Relaxed structures: Zr5C4O

In Zr5C4O, every Zr atom was replaced by Sn or Hf. Each began in the structure of Zr5C4O, and the atoms and the lattice relaxed within its symmetry.

Zr5C4O (R-3m), relaxed in PBEsol:
{"group": "R-3m", "cell": {"a": 3.299, "c": 40.117}, "sites": [["C", "6c", 0, 0, 0.1019], ["C", "6c", 0, 0, 0.2996], ["O", "3b", 0, 0, 0.5], ["Zr", "3a", 0, 0, 0], ["Zr", "6c", 0, 0, 0.2019], ["Zr", "6c", 0, 0, 0.3995]]}

Zr5C4O (R-3m), relaxed in r2SCAN+D3(BJ)-ATM:
{"group": "R-3m", "cell": {"a": 3.318, "c": 40.439}, "sites": [["C", "6c", 0, 0, 0.1021], ["C", "6c", 0, 0, 0.2996], ["O", "3b", 0, 0, 0.5], ["Zr", "3a", 0, 0, 0], ["Zr", "6c", 0, 0, 0.2022], ["Zr", "6c", 0, 0, 0.3993]]}

Zr5C4O (R-3m), relaxed in HSE06:
{"group": "R-3m", "cell": {"a": 3.311, "c": 40.347}, "sites": [["C", "6c", 0, 0, 0.1021], ["C", "6c", 0, 0, 0.2996], ["O", "3b", 0, 0, 0.5], ["Zr", "3a", 0, 0, 0], ["Zr", "6c", 0, 0, 0.2023], ["Zr", "6c", 0, 0, 0.3993]]}

Zr5C4O (R-3m), relaxed in HSE12s:
{"group": "R-3m", "cell": {"a": 3.307, "c": 40.3}, "sites": [["C", "6c", 0, 0, 0.1022], ["C", "6c", 0, 0, 0.2995], ["O", "3b", 0, 0, 0.5], ["Zr", "3a", 0, 0, 0], ["Zr", "6c", 0, 0, 0.2022], ["Zr", "6c", 0, 0, 0.3993]]}

Sn5C4O (R-3m), unstable to distortion according to a learned potential, relaxed in r2SCAN+D3(BJ)-ATM:
{"group": "R-3m", "cell": {"a": 3.4, "c": 41.44}, "sites": [["C", "6c", 0, 0, 0.1027], ["C", "6c", 0, 0, 0.2994], ["O", "3b", 0, 0, 0.5], ["Sn", "3a", 0, 0, 0], ["Sn", "6c", 0, 0, 0.2036], ["Sn", "6c", 0, 0, 0.398]]}

Sn5C4O (R-3m), unstable to distortion according to a learned potential, relaxed in HSE12s:
{"group": "R-3m", "cell": {"a": 3.385, "c": 41.334}, "sites": [["C", "6c", 0, 0, 0.1034], ["C", "6c", 0, 0, 0.2994], ["O", "3b", 0, 0, 0.5], ["Sn", "3a", 0, 0, 0], ["Sn", "6c", 0, 0, 0.2037], ["Sn", "6c", 0, 0, 0.3979]]}

Hf5C4O (R-3m), relaxed in r2SCAN+D3(BJ)-ATM:
{"group": "R-3m", "cell": {"a": 3.275, "c": 39.839}, "sites": [["C", "6c", 0, 0, 0.102], ["C", "6c", 0, 0, 0.2996], ["Hf", "3a", 0, 0, 0], ["Hf", "6c", 0, 0, 0.2025], ["Hf", "6c", 0, 0, 0.3992], ["O", "3b", 0, 0, 0.5]]}

Hf5C4O (R-3m), relaxed in HSE12s:
{"group": "R-3m", "cell": {"a": 3.28, "c": 39.872}, "sites": [["C", "6c", 0, 0, 0.1022], ["C", "6c", 0, 0, 0.2995], ["Hf", "3a", 0, 0, 0], ["Hf", "6c", 0, 0, 0.2024], ["Hf", "6c", 0, 0, 0.3993], ["O", "3b", 0, 0, 0.5]]}
